Relaxed structures from a DFT study of one Sn atom on free-standing monolayer 1H-WSe2 with two neighbouring Se vacancies in the upper face

They can include metastable forms and reference structures, such as a clean host or a free molecule. Learned potentials proposed many of the starting structures, and made any amorphous part.

A slab (Se52SnW27), relaxed in r2SCAN+rVV10:
80
Lattice="14.8463 8.5715 0 -14.8463 8.5715 0 0 0 17" pbc="T T F"
Se 0.872 15.653 6.421
Se -0.841 1.348 6.606
Se -5.758 4.279 6.745
Se -2.478 4.294 6.686
Se 0.839 4.264 6.696
Se -7.419 7.15 6.744
Se -10.71 7.153 6.664
Se -4.122 7.153 6.747
Se -0.813 7.15 6.73
Se -12.387 9.978 6.685
Se -2.465 10.003 6.735
Se 0.847 9.98 6.722
Se 4.153 9.977 6.745
Se 10.772 10.01 6.736
Se -0.788 12.835 6.664
Se 2.484 12.824 6.658
Se 5.805 12.838 6.718
Se -4.114 12.855 6.732
Se -2.432 15.715 6.67
Se 4.133 4.261 6.768
Se 2.501 7.123 6.752
Se 5.802 7.126 6.777
Se 9.116 7.15 6.766
Se -9.081 10.01 6.759
Se -5.774 10.006 6.764
Se 7.459 9.984 6.757
Se -7.413 12.858 6.776
W -12.506 7.982 8.233
W 0.856 13.92 8.241
W -0.603 16.558 8.221
W 0.691 2.317 8.289
W -2.345 2.43 8.339
W -2.413 13.826 8.339
W 4.111 13.814 8.329
W -7.418 5.239 8.4
W -4.097 5.233 8.398
W -0.825 5.213 8.368
W 2.464 5.204 8.407
W 5.779 5.223 8.443
W -9.097 8.091 8.395
W -5.773 8.094 8.419
W -2.461 8.101 8.404
W 0.843 8.088 8.4
W 4.141 8.084 8.426
W 7.462 8.09 8.433
W 10.816 8.101 8.392
W -10.762 10.915 8.412
W -7.427 10.949 8.434
W 5.796 10.947 8.407
W -4.101 10.961 8.411
W -0.79 10.96 8.377
W 2.483 10.954 8.379
W 9.114 10.95 8.407
W -5.738 13.813 8.422
Se 0.774 4.194 10.022
Se -10.857 7.133 9.98
Se -12.561 9.824 9.964
Se 10.858 10.023 10.032
Se 2.43 12.946 9.979
Se 5.746 12.877 10.04
Se -0.727 12.953 9.979
Se -2.27 15.736 9.99
Se 4.096 4.242 10.085
Se -5.755 4.287 10.065
Se -2.423 4.268 10.061
Se -7.447 7.139 10.071
Se -4.107 7.139 10.071
Se -0.81 7.121 10.051
Se 2.474 7.117 10.075
Se 5.795 7.139 10.098
Se 9.158 7.157 10.076
Se -9.108 9.976 10.081
Se -5.756 10.003 10.084
Se -2.435 10.02 10.063
Se 0.844 10.008 10.056
Se 4.129 10.017 10.069
Se 7.462 10.007 10.082
Se -7.397 12.857 10.097
Se -4.045 12.887 10.055
Sn -0.682 1.125 10.579

A slab (Se52SnW27), relaxed in r2SCAN+rVV10:
80
Lattice="14.8463 8.5715 0 -14.8463 8.5715 0 0 0 17" pbc="T T F"
Sn -12.242 8.178 5.833
Se 0.66 15.57 7.344
Se -0.951 1.492 7.388
Se -10.574 7.063 7.623
Se 2.495 12.748 7.636
Se 2.384 1.516 7.663
Se 0.802 4.334 7.664
Se -2.534 4.352 7.693
Se 12.422 7.206 7.696
Se 10.695 10.032 7.726
Se -0.815 12.805 7.715
Se 5.824 12.787 7.748
Se -5.784 4.292 7.782
Se 4.128 4.261 7.823
Se 2.486 7.115 7.809
Se 5.794 7.109 7.85
Se 9.106 7.149 7.82
Se -7.392 7.165 7.794
Se -4.139 7.184 7.804
Se -0.843 7.193 7.765
Se 4.149 9.937 7.795
Se -9.08 10.032 7.791
Se -5.775 10.037 7.844
Se -2.491 10.021 7.807
Se 0.822 9.965 7.774
Se 7.44 9.96 7.81
Se -4.099 12.892 7.812
Se 7.437 4.297 7.86
W -12.537 7.852 9.116
W 14.307 8.294 9.075
W 0.47 2.399 9.232
W 0.933 13.88 9.215
W -2.372 2.414 9.259
W 4.1 13.757 9.323
W -7.436 5.241 9.439
W -0.845 5.246 9.367
W 2.428 5.174 9.436
W -4.136 5.253 9.437
W -9.105 8.11 9.41
W 10.817 8.163 9.403
W -10.803 10.879 9.421
W 2.48 10.935 9.411
W -0.799 10.957 9.437
W 9.087 10.964 9.446
W -2.362 13.876 9.385
W 5.759 5.209 9.514
W -5.777 8.115 9.487
W -2.479 8.117 9.468
W 0.821 8.081 9.452
W 4.127 8.065 9.49
W 7.459 8.083 9.5
W 5.787 10.923 9.457
W -7.45 10.951 9.502
W -4.103 10.996 9.492
W -5.726 13.835 9.501
Se -12.849 9.703 10.828
Se -10.922 7.125 10.927
Se 12.78 7.386 10.889
Se 0.7 4.145 11.038
Se -2.426 4.221 11.034
Se 10.889 10.054 11.035
Se 2.439 12.938 11.001
Se -0.676 12.994 11.003
Se 4.037 4.183 11.119
Se -5.777 4.295 11.111
Se -7.482 7.15 11.108
Se -4.118 7.138 11.135
Se -0.831 7.108 11.097
Se 2.446 7.08 11.12
Se 9.2 7.195 11.129
Se -9.184 9.959 11.121
Se -2.442 10.036 11.137
Se 0.841 10.004 11.105
Se 4.112 10.004 11.121
Se 7.457 10.005 11.14
Se -3.998 12.949 11.117
Se 5.724 12.871 11.069
Se 5.784 7.126 11.167
Se -5.772 10.024 11.157
Se -7.406 12.86 11.166

A slab (Se52SnW27), relaxed in r2SCAN+rVV10:
80
Lattice="14.8463 8.5715 0 -14.8463 8.5715 0 0 0 17" pbc="T T F"
Sn -12.934 8.636 5.631
Se -0.923 1.479 7.653
Se 0.75 15.685 7.669
Se 2.407 1.414 7.95
Se -2.53 4.324 7.921
Se 0.809 4.286 7.918
Se -10.728 7.146 7.929
Se 12.387 7.185 7.878
Se 10.694 10.036 7.936
Se -0.811 12.847 7.941
Se 2.481 12.812 7.913
Se -5.799 4.302 8.004
Se 4.118 4.269 8.029
Se 2.472 7.128 8.017
Se 5.776 7.129 8.049
Se -7.444 7.166 8.027
Se -4.155 7.175 8.02
Se -0.847 7.175 7.983
Se 9.081 7.155 8.017
Se -9.095 10.014 8.032
Se -2.494 10.022 8.016
Se 0.814 9.989 7.995
Se 4.128 9.974 8.015
Se 7.42 9.991 8.021
Se 5.785 12.84 7.99
Se -4.113 12.885 8.017
Se 7.42 4.293 8.057
Se -5.792 10.027 8.052
W 14.146 8.251 9.348
W 0.564 2.312 9.478
W -2.386 2.375 9.495
W -12.539 7.915 9.492
W 0.892 13.917 9.491
W -0.849 5.222 9.59
W 10.801 8.15 9.605
W 2.463 10.957 9.646
W 4.093 13.813 9.6
W -2.392 13.886 9.602
W 4.057 2.346 9.664
W -7.444 5.246 9.675
W -4.139 5.243 9.655
W 2.435 5.192 9.655
W 5.75 5.224 9.713
W 9.099 5.266 9.696
W -9.139 8.098 9.669
W -5.795 8.111 9.702
W -2.486 8.111 9.675
W 0.81 8.088 9.664
W 4.112 8.084 9.695
W 7.442 8.099 9.698
W 5.769 10.95 9.678
W -7.453 10.956 9.716
W -4.117 10.989 9.696
W -0.815 10.976 9.651
W 9.083 10.968 9.66
Se 2.131 1.238 11.163
Se 0.72 4.14 11.239
Se 12.672 7.34 11.166
Se -0.717 12.996 11.237
Se -2.433 4.205 11.252
Se 4.052 4.23 11.346
Se -5.777 4.293 11.334
Se -10.906 7.135 11.261
Se -4.125 7.137 11.344
Se -0.838 7.102 11.307
Se 2.438 7.101 11.333
Se -7.481 7.152 11.344
Se 9.171 7.195 11.325
Se -2.455 10.034 11.342
Se 0.818 10.012 11.322
Se 4.101 10.015 11.339
Se 7.444 10.015 11.346
Se 10.866 10.034 11.253
Se -4.031 12.941 11.32
Se 2.418 12.947 11.253
Se 5.724 12.878 11.315
Se 7.431 4.303 11.369
Se 5.773 7.143 11.365
Se -9.165 9.984 11.353
Se -5.777 10.024 11.368

A slab (Se52SnW27), relaxed in r2SCAN+rVV10:
80
Lattice="14.8463 8.5715 0 -14.8463 8.5715 0 0 0 17" pbc="T T F"
Sn 14.747 8.517 5.564
Se -0.859 1.468 7.741
Se 0.834 15.678 7.75
Se -5.782 4.302 8.042
Se -2.507 4.332 7.953
Se 0.85 4.281 7.981
Se -10.711 7.167 7.979
Se -0.822 7.17 8.033
Se 12.419 7.176 7.951
Se -12.374 9.996 7.963
Se 0.832 9.989 8.046
Se 10.698 10.021 7.976
Se -0.814 12.837 7.985
Se 2.493 12.813 7.96
Se 5.796 12.848 8.032
Se 4.138 4.265 8.097
Se 7.438 4.296 8.12
Se 2.495 7.131 8.07
Se 5.795 7.126 8.108
Se -7.424 7.172 8.069
Se -4.136 7.179 8.064
Se 9.105 7.153 8.079
Se -9.084 10.026 8.097
Se -5.777 10.032 8.108
Se -2.479 10.019 8.068
Se 4.144 9.975 8.066
Se 7.431 9.989 8.067
Se -4.098 12.885 8.081
W 14.196 8.21 9.426
W 0.681 2.271 9.533
W -2.399 2.384 9.528
W -12.526 8.011 9.537
W 0.872 13.891 9.538
W -0.828 5.21 9.636
W 4.1 13.823 9.638
W 4.051 2.34 9.733
W -4.116 5.242 9.691
W 2.461 5.206 9.717
W -7.427 5.251 9.714
W -9.109 8.102 9.717
W -2.466 8.106 9.723
W 0.832 8.088 9.716
W 10.827 8.15 9.666
W -0.801 10.973 9.703
W 2.48 10.962 9.695
W 5.784 10.957 9.723
W 9.098 10.967 9.699
W -2.376 13.881 9.669
W 5.774 5.226 9.778
W 9.116 5.265 9.761
W -5.778 8.11 9.75
W 4.13 8.087 9.751
W 7.46 8.104 9.752
W -7.434 10.962 9.778
W -4.099 10.985 9.753
Se 12.699 7.338 11.242
Se 0.747 4.132 11.279
Se -2.419 4.198 11.29
Se -10.886 7.15 11.286
Se -12.68 9.817 11.276
Se 10.881 10.044 11.298
Se -0.707 12.981 11.3
Se 2.429 12.954 11.296
Se 4.071 4.237 11.41
Se -5.757 4.294 11.369
Se 7.451 4.304 11.436
Se -7.459 7.147 11.393
Se -4.106 7.13 11.387
Se -0.817 7.093 11.352
Se 2.458 7.111 11.394
Se 5.793 7.151 11.423
Se 9.19 7.201 11.383
Se -9.142 9.981 11.41
Se -5.757 10.017 11.423
Se -2.435 10.024 11.394
Se 0.838 10.013 11.372
Se 4.12 10.024 11.389
Se 7.461 10.025 11.392
Se -4.016 12.935 11.385
Se 5.735 12.89 11.352

A slab (Se52SnW27), relaxed in r2SCAN+rVV10:
80
Lattice="14.8463 8.5715 0 -14.8463 8.5715 0 0 0 17" pbc="T T F"
Se 0.972 15.561 5.251
Sn 0.916 15.748 7.573
Se -0.792 1.306 8.196
Se 2.441 1.449 8.301
Se -2.479 4.263 8.317
Se 0.836 4.273 8.32
Se -10.768 7.186 8.33
Se 10.763 10.006 8.336
Se -0.846 12.853 8.316
Se 2.413 12.903 8.331
Se -2.431 15.668 8.252
Se -5.784 4.28 8.38
Se 4.125 4.274 8.414
Se 7.418 4.291 8.428
Se -4.143 7.143 8.391
Se 2.479 7.135 8.392
Se 5.78 7.142 8.42
Se 9.1 7.149 8.398
Se -7.45 7.157 8.396
Se -0.833 7.157 8.361
Se -9.098 10.018 8.415
Se -5.796 10.008 8.423
Se -2.496 10.003 8.388
Se 0.818 10 8.375
Se 4.115 10.008 8.388
Se 7.432 9.998 8.392
Se -4.136 12.854 8.394
Se 5.759 12.865 8.37
W -0.568 16.406 9.776
W -2.326 2.337 9.915
W 0.7 2.321 9.907
W -12.584 8.095 9.904
W 0.703 13.99 9.921
W -7.442 5.242 10.044
W -4.113 5.211 10.028
W -0.823 5.213 9.985
W 2.451 5.213 10.045
W -2.479 8.092 10.047
W 0.817 8.092 10.039
W 10.837 8.102 9.998
W 9.109 10.946 10.032
W -0.83 10.97 10.033
W 2.448 10.99 10.028
W 5.768 10.966 10.047
W -2.428 13.848 9.999
W 4.067 13.854 9.988
W 4.058 2.356 10.061
W 5.764 5.237 10.088
W 9.09 5.252 10.073
W -9.126 8.107 10.053
W -5.792 8.09 10.07
W 4.114 8.104 10.066
W 7.45 8.105 10.068
W -7.448 10.957 10.091
W -4.124 10.961 10.071
Se 2.217 1.33 11.636
Se -2.407 4.19 11.64
Se -10.907 7.18 11.627
Se 10.897 10.007 11.633
Se 2.37 12.988 11.625
Se -2.178 15.86 11.595
Se 0.75 4.173 11.65
Se -5.765 4.275 11.699
Se 4.077 4.259 11.73
Se 7.43 4.302 11.749
Se -7.471 7.14 11.718
Se -4.119 7.111 11.71
Se -0.828 7.103 11.686
Se 2.451 7.124 11.715
Se 5.779 7.162 11.734
Se 9.169 7.186 11.701
Se -9.14 9.989 11.735
Se -5.779 9.999 11.741
Se -2.461 10.004 11.717
Se 0.821 10.017 11.694
Se 4.097 10.04 11.708
Se 7.45 10.021 11.713
Se -4.07 12.902 11.713
Se -0.765 12.949 11.657
Se 5.712 12.894 11.683

A slab (Se52SnW27), relaxed in r2SCAN+rVV10:
80
Lattice="14.8463 8.5715 0 -14.8463 8.5715 0 0 0 17" pbc="T T F"
Sn -0.63 16.497 5.884
Se 2.591 1.54 7.336
Se -0.817 1.684 7.266
Se -2.503 4.336 7.646
Se 0.878 4.291 7.645
Se -8.956 10.027 7.633
Se 10.621 10.036 7.568
Se -2.555 15.652 7.591
Se -5.791 4.322 7.715
Se 4.192 4.332 7.661
Se 7.468 4.31 7.727
Se -0.791 7.141 7.744
Se -10.697 7.162 7.65
Se -7.366 7.153 7.714
Se -4.088 7.167 7.745
Se 9.027 7.152 7.703
Se -5.707 10.013 7.748
Se 7.375 10.026 7.74
Se -0.793 12.816 7.703
Se 2.492 12.834 7.733
Se 2.492 7.146 7.757
Se 5.766 7.168 7.753
Se -2.43 9.99 7.783
Se 0.849 9.992 7.803
Se 4.116 10.005 7.791
Se -4.078 12.847 7.757
Se 5.747 12.886 7.771
Se 0.927 15.798 7.921
W 0.865 2.063 9.042
W -2.474 2.258 9.134
W 13.828 8.503 9.161
W -10.703 10.878 9.19
W -0.807 5.165 9.325
W 2.524 5.177 9.347
W -9.046 8.117 9.327
W 10.723 8.154 9.288
W -12.109 8.517 9.255
W 0.825 13.757 9.342
W -4.12 5.235 9.37
W 5.808 5.241 9.387
W -7.417 5.271 9.399
W 9.111 5.268 9.39
W -5.739 8.107 9.411
W -2.434 8.072 9.432
W 0.845 8.059 9.441
W 4.125 8.087 9.444
W 7.422 8.117 9.405
W -7.379 10.971 9.379
W -4.081 10.958 9.434
W -0.803 10.97 9.45
W 5.766 10.977 9.438
W 9.074 10.97 9.353
W -2.382 13.842 9.37
W 4.07 13.884 9.396
W 2.489 10.977 9.461
Se 0.85 3.926 10.827
Se -2.413 4.106 10.923
Se 12.495 7.339 10.937
Se -14.037 8.875 10.905
Se 4.119 4.14 10.973
Se -5.757 4.288 11.044
Se -7.432 7.182 11.048
Se 9.136 7.195 11.025
Se -10.783 7.332 11.026
Se -9.128 10.012 10.977
Se 10.83 10.013 10.952
Se -0.795 7.022 11.063
Se 2.484 7.041 11.078
Se -4.096 7.109 11.077
Se 5.792 7.126 11.085
Se -5.761 10.015 11.08
Se -2.443 9.986 11.105
Se 0.84 9.983 11.109
Se 4.135 10.003 11.116
Se 7.458 10.027 11.069
Se -7.386 12.871 11.054
Se -4.054 12.921 11.052
Se -0.784 12.945 11.086
Se 5.745 12.93 11.062
Se 2.455 12.956 11.086

A slab (Se52SnW27), relaxed in r2SCAN+rVV10:
80
Lattice="14.8463 8.5715 0 -14.8463 8.5715 0 0 0 17" pbc="T T F"
Sn 1.352 0.782 5.849
Se -0.921 1.391 7.341
Se 0.745 15.65 7.34
Se 0.86 4.245 7.728
Se -2.503 4.391 7.651
Se -10.741 7.195 7.728
Se -0.809 7.181 7.745
Se 12.385 7.151 7.672
Se 10.699 10.041 7.686
Se -0.801 12.818 7.686
Se 2.552 12.78 7.651
Se 5.814 12.852 7.745
Se -5.782 4.323 7.752
Se 4.177 4.32 7.76
Se 7.456 4.305 7.836
Se 2.508 7.105 7.809
Se 5.817 7.142 7.815
Se -7.44 7.192 7.809
Se -4.136 7.201 7.773
Se 9.103 7.157 7.77
Se -9.016 10.029 7.76
Se -5.753 10.039 7.815
Se -2.467 10.017 7.773
Se 0.853 9.975 7.752
Se 4.168 9.961 7.773
Se 7.44 9.998 7.773
Se -4.097 12.877 7.77
Se 2.388 1.38 8.219
W 14.283 8.246 9.117
W -2.364 2.47 9.215
W 0.958 13.862 9.215
W 0.324 2.396 9.38
W 4.262 2.461 9.409
W -0.81 5.247 9.366
W 2.496 5.16 9.447
W -7.423 5.255 9.433
W -4.117 5.271 9.399
W -12.61 7.655 9.38
W -2.459 8.115 9.436
W 0.839 8.088 9.433
W -9.129 8.154 9.447
W 10.797 8.158 9.361
W 2.506 10.943 9.398
W -0.783 10.958 9.403
W 5.798 10.957 9.436
W 9.098 10.987 9.403
W -2.383 13.844 9.361
W 4.139 13.818 9.366
W 5.786 5.252 9.49
W 9.139 5.277 9.461
W -5.765 8.129 9.467
W 4.157 8.086 9.467
W 7.477 8.112 9.46
W -7.406 10.957 9.49
W -4.083 10.992 9.46
Se 12.663 7.311 10.877
Se 0.859 0.497 11.038
Se -2.418 4.237 11.01
Se 10.904 10.072 10.978
Se 2.46 12.931 11.009
Se -0.671 12.98 10.978
Se 0.749 4.159 11.094
Se -5.748 4.306 11.081
Se 7.479 4.318 11.134
Se -10.87 7.142 11.094
Se -4.101 7.145 11.104
Se -0.811 7.12 11.079
Se 2.477 7.1 11.098
Se -7.46 7.167 11.098
Se 5.821 7.167 11.139
Se 9.198 7.209 11.093
Se -5.729 10.03 11.139
Se -2.418 10.034 11.104
Se 0.855 10.013 11.081
Se 4.137 10.02 11.104
Se 7.48 10.032 11.104
Se -4.005 12.934 11.093
Se 5.76 12.882 11.079
Se 4.109 4.255 11.151
Se -9.107 10.002 11.151

A slab (Se52SnW27), relaxed in r2SCAN+rVV10:
80
Lattice="14.8463 8.5715 0 -14.8463 8.5715 0 0 0 17" pbc="T T F"
Sn 0.912 0.779 5.357
Se 0.914 15.592 5.733
Se -0.793 1.25 8.131
Se -2.471 4.227 8.23
Se 0.836 4.197 8.248
Se 10.762 9.982 8.24
Se -2.294 15.684 8.21
Se 4.119 4.221 8.317
Se -5.781 4.268 8.282
Se -10.865 7.142 8.27
Se -7.465 7.14 8.304
Se -4.129 7.134 8.295
Se -0.821 7.124 8.278
Se 2.483 7.098 8.302
Se 5.789 7.111 8.319
Se 9.139 7.129 8.304
Se -12.436 9.863 8.28
Se -9.1 9.985 8.323
Se -5.77 9.998 8.325
Se -2.451 10.016 8.308
Se 0.828 9.991 8.296
Se 4.113 9.992 8.3
Se 7.434 9.977 8.294
Se -7.405 12.84 8.328
Se 5.748 12.848 8.29
Se -4.068 12.866 8.323
Se -0.738 12.938 8.291
Se 2.391 12.934 8.281
W -2.355 2.291 9.837
W -0.592 16.545 9.82
W 0.698 2.234 9.854
W -4.107 5.197 9.931
W -0.816 5.169 9.901
W -12.655 7.916 9.899
W 10.865 8.102 9.914
W 9.109 10.931 9.938
W 4.066 13.822 9.934
W 0.824 14.075 9.919
W -7.439 5.222 9.951
W 2.458 5.166 9.953
W 5.77 5.2 9.983
W -9.15 8.079 9.961
W -5.786 8.075 9.968
W -2.463 8.082 9.954
W 0.828 8.066 9.952
W 4.124 8.074 9.967
W 7.465 8.078 9.964
W -10.787 10.878 9.975
W -7.433 10.932 9.989
W 5.774 10.94 9.956
W -4.096 10.955 9.981
W -0.788 10.982 9.963
W 2.454 10.971 9.952
W -5.729 13.806 9.977
W -2.373 13.866 9.958
Se -2.417 4.166 11.549
Se 0.763 4.122 11.56
Se 4.088 4.217 11.635
Se -5.76 4.263 11.601
Se -10.909 7.148 11.582
Se -7.47 7.125 11.617
Se -4.112 7.101 11.609
Se -0.82 7.074 11.593
Se 2.464 7.088 11.616
Se 5.792 7.127 11.627
Se 9.183 7.167 11.602
Se -12.617 9.807 11.571
Se -9.123 9.962 11.638
Se -5.763 9.982 11.639
Se -2.437 10 11.627
Se 0.834 9.986 11.618
Se 4.111 10.003 11.619
Se 7.456 9.991 11.614
Se 10.866 9.989 11.557
Se -7.402 12.848 11.643
Se -4.048 12.89 11.627
Se 5.738 12.859 11.605
Se -0.715 12.976 11.608
Se 2.389 12.953 11.586
Se -2.19 15.866 11.575

A slab (Se52SnW27), relaxed in r2SCAN+rVV10:
80
Lattice="14.8463 8.5715 0 -14.8463 8.5715 0 0 0 17" pbc="T T F"
Sn 1.023 1.618 5.631
Se -0.874 1.364 7.669
Se 0.832 15.588 7.655
Se -2.496 4.3 7.912
Se 0.839 4.266 7.928
Se -10.716 7.114 7.918
Se -12.405 9.932 7.949
Se 10.734 10.002 7.94
Se -0.794 12.801 7.938
Se 2.493 12.776 7.922
Se -2.416 15.691 7.879
Se 4.139 4.245 8.033
Se -5.774 4.267 7.994
Se -7.424 7.133 8.017
Se -4.13 7.145 8.015
Se -0.819 7.147 7.99
Se 2.498 7.099 8.027
Se 9.116 7.123 8.017
Se 4.15 9.943 8.02
Se -9.077 9.988 8.029
Se -5.771 9.994 8.049
Se -2.47 9.988 8.021
Se 0.841 9.956 8.005
Se 7.446 9.957 8.016
Se -4.095 12.843 8.018
Se 5.805 12.807 7.983
Se 5.802 7.099 8.052
Se -7.404 12.835 8.058
W -0.614 16.682 9.349
W 0.599 2.311 9.49
W -2.335 2.371 9.489
W -12.547 7.889 9.479
W 0.879 13.874 9.497
W -4.111 5.211 9.645
W -0.823 5.195 9.6
W 10.844 8.113 9.602
W -2.374 13.835 9.606
W 4.113 13.782 9.592
W -7.422 5.214 9.664
W 2.458 5.166 9.669
W 5.776 5.195 9.716
W -9.118 8.069 9.655
W -5.776 8.076 9.696
W -2.465 8.078 9.678
W 0.836 8.058 9.675
W 4.141 8.054 9.702
W 7.473 8.069 9.696
W -10.774 10.896 9.664
W -7.433 10.925 9.713
W -0.792 10.939 9.661
W 2.486 10.923 9.656
W 5.796 10.919 9.676
W 9.112 10.934 9.651
W -4.098 10.952 9.698
W -5.723 13.803 9.697
Se -10.887 7.11 11.24
Se -12.696 9.783 11.163
Se 10.911 10.01 11.236
Se -2.14 15.861 11.167
Se 0.74 4.116 11.26
Se -2.411 4.177 11.253
Se -5.752 4.259 11.321
Se -7.464 7.118 11.333
Se -4.108 7.101 11.339
Se -0.818 7.074 11.315
Se 2.467 7.074 11.345
Se 9.206 7.166 11.32
Se -9.144 9.951 11.346
Se -2.437 9.996 11.347
Se 0.843 9.979 11.334
Se 4.133 9.987 11.345
Se 7.477 9.986 11.342
Se -4.016 12.901 11.326
Se -0.709 12.949 11.255
Se 2.44 12.919 11.254
Se 5.747 12.851 11.307
Se 4.078 4.199 11.353
Se 5.807 7.114 11.368
Se -5.76 9.985 11.365
Se -7.391 12.841 11.369

A slab (Se52SnW27), relaxed in r2SCAN+rVV10:
80
Lattice="14.8463 8.5715 0 -14.8463 8.5715 0 0 0 17" pbc="T T F"
Sn -0.865 16.637 5.796
Se -0.915 1.64 7.401
Se 0.968 15.52 7.402
Se 0.85 4.333 7.719
Se -2.541 4.369 7.719
Se -10.663 7.131 7.719
Se -12.403 9.976 7.711
Se 10.664 10.051 7.722
Se 2.519 12.747 7.719
Se -0.804 12.771 7.722
Se -5.799 4.304 7.822
Se 9.089 7.145 7.838
Se -4.151 7.18 7.847
Se -0.833 7.178 7.807
Se 4.149 9.948 7.847
Se -2.494 9.998 7.844
Se 0.834 9.959 7.822
Se 7.418 9.974 7.844
Se 5.806 12.822 7.808
Se -4.108 12.859 7.838
Se -2.431 15.733 7.752
Se 4.125 4.247 7.87
Se 2.496 7.127 7.853
Se 5.786 7.107 7.889
Se -7.421 7.159 7.853
Se -9.1 10.011 7.87
Se -5.793 10.018 7.889
Se -7.418 12.853 7.899
W -0.45 16.877 9.053
W 0.601 2.344 9.252
W -2.416 2.404 9.262
W -12.51 7.91 9.252
W 0.88 13.838 9.263
W -0.838 5.219 9.399
W 10.802 8.189 9.406
W -2.348 13.821 9.406
W 4.107 13.798 9.399
W -7.435 5.24 9.498
W -4.136 5.246 9.473
W 2.447 5.198 9.488
W -9.116 8.082 9.488
W -5.785 8.103 9.538
W -2.478 8.098 9.506
W 0.827 8.074 9.498
W 4.131 8.071 9.538
W 7.458 8.085 9.526
W -10.831 10.883 9.483
W -0.803 10.945 9.47
W 2.482 10.928 9.474
W 5.781 10.937 9.506
W -4.109 10.976 9.526
W 9.084 10.964 9.47
W -5.722 13.832 9.524
W 5.761 5.208 9.555
W -7.45 10.947 9.555
Se -2.031 15.963 10.843
Se -12.785 9.755 10.964
Se 0.727 4.132 11.051
Se -2.422 4.191 11.054
Se -10.899 7.125 11.051
Se -0.828 7.083 11.132
Se 9.213 7.2 11.144
Se 10.888 10.045 11.057
Se -3.998 12.939 11.144
Se 2.425 12.939 11.055
Se 5.726 12.874 11.132
Se -0.697 12.968 11.057
Se 4.047 4.201 11.175
Se -5.768 4.282 11.153
Se -7.472 7.139 11.176
Se -4.115 7.124 11.177
Se 2.453 7.092 11.176
Se 5.795 7.129 11.204
Se -9.179 9.966 11.175
Se -5.769 10.015 11.204
Se -2.445 10.02 11.171
Se 0.83 9.996 11.153
Se 4.118 10.006 11.177
Se 7.462 10.005 11.171
Se -7.394 12.867 11.203
